Relaxed surfaces of Pt7Co2 (P-31m)

Miller indices refer to the conventional cell with roughly a = 4.7 Å, c = 6.7 Å. A slab's termination, or an adsorbate's site, needn't be the most stable one. Unless it was free, the lattice is the bulk crystal's, which may come from another functional.

A (0001) slab (4 Co and 14 Pt atoms, net moment 13.1 μB), relaxed in RPBE:
18
Lattice="4.8141 0 0 -2.407 4.1691 0 0 0 25.3738" pbc="T T F"
Pt 3.173 0 7.115
Pt 0.82 1.421 7.115
Pt -1.587 2.748 7.115
Pt 0 0 9.313
Co 2.407 1.39 9.293
Co 0 2.779 9.293
Pt 1.636 0 11.482
Pt -0.818 1.417 11.482
Pt 1.589 2.752 11.482
Pt 3.178 0 13.891
Pt 0.818 1.417 13.891
Pt -1.589 2.752 13.891
Pt 0 0 16.061
Co 2.407 1.39 16.081
Co 0 2.779 16.081
Pt 1.641 0 18.259
Pt -0.82 1.421 18.259
Pt 1.587 2.748 18.259

A (0001) slab with H added as an adsorbate (12 Co, 1 H and 42 Pt atoms, net moment 38.4 μB), relaxed in RPBE with the first 27 atoms held:
55
Lattice="0 8.3382 0 -7.2211 4.1691 0 0 0 25.3738" pbc="T T F"
Pt -1.587 2.748 5.865
Pt -4.048 4.169 5.865
Pt -6.401 5.59 5.865
Pt -1.587 5.59 5.865
Pt -3.994 6.917 5.865
Pt -6.455 8.338 5.865
Pt -1.641 8.338 5.865
Pt -3.994 9.759 5.865
Pt -6.401 11.086 5.865
Co -2.407 1.39 8.043
Co -4.814 2.779 8.043
Co 0 2.779 8.043
Co -4.814 5.559 8.043
Co 0 5.559 8.043
Co -2.407 6.949 8.043
Pt 0 0 8.063
Pt -2.407 4.169 8.063
Pt -4.814 8.338 8.063
Pt -0.818 1.417 10.232
Pt -3.225 2.752 10.232
Pt -5.585 4.169 10.232
Pt -0.771 4.169 10.232
Pt -3.225 5.586 10.232
Pt -5.632 6.921 10.232
Pt -0.818 6.921 10.232
Pt -3.178 8.338 10.232
Pt -5.632 9.755 10.232
Pt -1.588 2.752 12.645
Pt -4.043 4.169 12.643
Pt -6.403 5.586 12.643
Pt -1.589 5.584 12.646
Pt -3.996 6.922 12.643
Pt -6.448 8.339 12.646
Pt -1.636 8.338 12.645
Pt -3.996 9.756 12.645
Pt -6.405 11.092 12.646
Pt -0.008 0.015 14.818
Co -2.407 1.39 14.84
Co -0.001 2.784 14.837
Pt -2.416 4.154 14.818
Co -4.814 5.559 14.835
Co 0 5.559 14.838
Co -2.402 6.947 14.837
Pt -4.797 8.338 14.818
Co -4.818 11.114 14.837
Pt -5.583 4.167 17.023
Pt -0.763 4.177 17.022
Pt -3.224 5.589 17.023
Pt -5.635 6.921 17.023
Pt -0.815 6.91 17.022
Pt -5.643 9.758 17.022
Pt -0.787 1.409 17.075
Pt -3.234 2.783 17.075
Pt -3.201 8.315 17.075
H -2.407 1.39 18.004

A (0001) slab with H added as an adsorbate (12 Co, 1 H and 42 Pt atoms, net moment 38.4 μB), relaxed in RPBE with the first 27 atoms held:
55
Lattice="0 8.3382 0 -7.2211 4.1691 0 0 0 25.3738" pbc="T T F"
Pt -1.587 2.748 5.865
Pt -4.048 4.169 5.865
Pt -6.401 5.59 5.865
Pt -1.587 5.59 5.865
Pt -3.994 6.917 5.865
Pt -6.455 8.338 5.865
Pt -1.641 8.338 5.865
Pt -3.994 9.759 5.865
Pt -6.401 11.086 5.865
Co -2.407 1.39 8.043
Co -4.814 2.779 8.043
Co 0 2.779 8.043
Co -4.814 5.559 8.043
Co 0 5.559 8.043
Co -2.407 6.949 8.043
Pt 0 0 8.063
Pt -2.407 4.169 8.063
Pt -4.814 8.338 8.063
Pt -0.818 1.417 10.232
Pt -3.225 2.752 10.232
Pt -5.585 4.169 10.232
Pt -0.771 4.169 10.232
Pt -3.225 5.586 10.232
Pt -5.632 6.921 10.232
Pt -0.818 6.921 10.232
Pt -3.178 8.338 10.232
Pt -5.632 9.755 10.232
Pt -1.59 2.748 12.644
Pt -4.046 4.166 12.644
Pt -6.405 5.583 12.648
Pt -1.591 5.583 12.643
Pt -3.997 6.92 12.646
Pt -6.451 8.336 12.646
Pt -1.635 8.335 12.648
Pt -3.999 9.751 12.643
Pt -6.406 11.09 12.648
Co -0.01 2.772 14.842
Pt -7.217 4.176 14.826
Pt -2.411 4.163 14.811
Co -4.816 5.547 14.842
Co -0.001 5.556 14.839
Co -2.409 6.946 14.839
Pt -4.825 8.319 14.821
Co -2.413 9.72 14.835
Co -4.818 11.109 14.835
Pt -3.228 2.747 17.025
Pt -0.781 4.175 17.026
Pt -3.215 5.58 17.026
Pt -0.825 6.909 17.026
Pt -3.177 8.333 17.023
Pt -5.638 9.753 17.023
Pt -0.853 1.411 17.071
Pt -5.573 4.136 17.071
Pt -5.618 6.947 17.062
H -6.385 5.618 17.975

A (0001) slab with CO added as an adsorbate (1 C, 12 Co, 1 O and 42 Pt atoms, net moment 38 μB), relaxed in RPBE with the first 27 atoms held:
56
Lattice="0 8.3382 0 -7.2211 4.1691 0 0 0 25.3738" pbc="T T F"
Pt -1.587 2.748 5.865
Pt -4.048 4.169 5.865
Pt -6.401 5.59 5.865
Pt -1.587 5.59 5.865
Pt -3.994 6.917 5.865
Pt -6.455 8.338 5.865
Pt -1.641 8.338 5.865
Pt -3.994 9.759 5.865
Pt -6.401 11.086 5.865
Co -2.407 1.39 8.043
Co -4.814 2.779 8.043
Co 0 2.779 8.043
Co -4.814 5.559 8.043
Co 0 5.559 8.043
Co -2.407 6.949 8.043
Pt 0 0 8.063
Pt -2.407 4.169 8.063
Pt -4.814 8.338 8.063
Pt -0.818 1.417 10.232
Pt -3.225 2.752 10.232
Pt -5.585 4.169 10.232
Pt -0.771 4.169 10.232
Pt -3.225 5.586 10.232
Pt -5.632 6.921 10.232
Pt -0.818 6.921 10.232
Pt -3.178 8.338 10.232
Pt -5.632 9.755 10.232
Pt -1.592 2.758 12.629
Pt -4.048 4.173 12.642
Pt -1.589 5.593 12.642
Pt -3.998 6.925 12.637
Pt -6.45 8.353 12.639
Pt -4.009 9.763 12.639
Pt -6.408 5.592 12.652
Pt -1.638 8.346 12.652
Pt -6.418 11.117 12.68
Co -2.403 1.406 14.83
Co -0.016 2.785 14.829
Pt -2.398 4.154 14.803
Co -4.812 5.549 14.835
Co -2.399 6.942 14.835
Pt -4.809 8.331 14.804
Co -7.215 9.726 14.843
Co -4.815 11.111 14.843
Pt -0.059 0.102 14.877
Pt -3.213 2.722 17.012
Pt -5.535 4.122 17.013
Pt -0.75 4.144 17.012
Pt -3.205 5.551 17.022
Pt -5.595 6.899 17.009
Pt -0.801 6.855 17.013
Pt -3.177 8.295 17.009
Pt -5.613 9.722 17.025
Pt -0.765 1.326 17.261
C -0.864 1.496 19.13
O -0.9 1.558 20.282

A (0001) slab with CO added as an adsorbate (1 C, 12 Co, 1 O and 42 Pt atoms, net moment 38.1 μB), relaxed in RPBE with the first 27 atoms held:
56
Lattice="0 8.3382 0 -7.2211 4.1691 0 0 0 25.3738" pbc="T T F"
Pt -1.587 2.748 5.865
Pt -4.048 4.169 5.865
Pt -6.401 5.59 5.865
Pt -1.587 5.59 5.865
Pt -3.994 6.917 5.865
Pt -6.455 8.338 5.865
Pt -1.641 8.338 5.865
Pt -3.994 9.759 5.865
Pt -6.401 11.086 5.865
Co -2.407 1.39 8.043
Co -4.814 2.779 8.043
Co 0 2.779 8.043
Co -4.814 5.559 8.043
Co 0 5.559 8.043
Co -2.407 6.949 8.043
Pt 0 0 8.063
Pt -2.407 4.169 8.063
Pt -4.814 8.338 8.063
Pt -0.818 1.417 10.232
Pt -3.225 2.752 10.232
Pt -5.585 4.169 10.232
Pt -0.771 4.169 10.232
Pt -3.225 5.586 10.232
Pt -5.632 6.921 10.232
Pt -0.818 6.921 10.232
Pt -3.178 8.338 10.232
Pt -5.632 9.755 10.232
Pt -1.589 2.755 12.644
Pt -4.043 4.169 12.644
Pt -6.404 5.587 12.644
Pt -3.995 6.922 12.644
Pt -1.634 8.337 12.644
Pt -3.998 9.754 12.644
Pt -1.59 5.581 12.651
Pt -6.445 8.34 12.651
Pt -6.406 11.094 12.652
Pt -0.018 0.039 14.828
Co -2.407 1.39 14.826
Co -0.007 2.8 14.833
Pt -2.431 4.135 14.828
Co -4.814 5.559 14.836
Co 0 5.558 14.836
Co -2.387 6.944 14.833
Pt -4.772 8.335 14.828
Co -4.827 11.103 14.833
Pt -5.578 4.164 17.023
Pt -0.76 4.185 17.017
Pt -3.224 5.594 17.023
Pt -5.639 6.919 17.023
Pt -0.81 6.904 17.017
Pt -5.651 9.757 17.017
Pt -0.787 1.398 17.124
Pt -3.223 2.789 17.124
Pt -3.21 8.322 17.124
C -2.405 1.389 18.507
O -2.406 1.39 19.697

A (0001) slab with CO added as an adsorbate (1 C, 12 Co, 1 O and 42 Pt atoms, net moment 38.1 μB), relaxed in RPBE with the first 27 atoms held:
56
Lattice="0 8.3382 0 -7.2211 4.1691 0 0 0 25.3738" pbc="T T F"
Pt -1.587 2.748 5.865
Pt -4.048 4.169 5.865
Pt -6.401 5.59 5.865
Pt -1.587 5.59 5.865
Pt -3.994 6.917 5.865
Pt -6.455 8.338 5.865
Pt -1.641 8.338 5.865
Pt -3.994 9.759 5.865
Pt -6.401 11.086 5.865
Co -2.407 1.39 8.043
Co -4.814 2.779 8.043
Co 0 2.779 8.043
Co -4.814 5.559 8.043
Co 0 5.559 8.043
Co -2.407 6.949 8.043
Pt 0 0 8.063
Pt -2.407 4.169 8.063
Pt -4.814 8.338 8.063
Pt -0.818 1.417 10.232
Pt -3.225 2.752 10.232
Pt -5.585 4.169 10.232
Pt -0.771 4.169 10.232
Pt -3.225 5.586 10.232
Pt -5.632 6.921 10.232
Pt -0.818 6.921 10.232
Pt -3.178 8.338 10.232
Pt -5.632 9.755 10.232
Pt -4.036 4.176 12.644
Pt -1.584 5.594 12.646
Pt -3.987 6.931 12.639
Pt -6.445 8.344 12.644
Pt -3.987 9.759 12.644
Pt -6.4 11.099 12.647
Pt -1.587 2.765 12.66
Pt -6.402 5.591 12.655
Pt -1.619 8.35 12.656
Co -2.399 1.386 14.841
Co -4.793 2.784 14.832
Co -0.007 2.781 14.845
Pt -2.433 4.231 14.834
Co -4.798 5.58 14.826
Co -0.002 5.565 14.842
Co -2.402 6.966 14.831
Pt -4.808 8.34 14.813
Pt -7.144 4.16 14.853
Pt -0.833 1.415 17.02
Pt -3.215 2.707 17.01
Pt -0.781 4.163 17.033
Pt -0.84 6.911 17.024
Pt -5.66 6.967 17.025
Pt -3.187 8.327 17.032
Pt -5.644 9.753 17.023
Pt -5.624 4.178 17.164
Pt -3.223 5.559 17.188
C -4.443 4.85 18.685
O -4.418 4.841 19.863
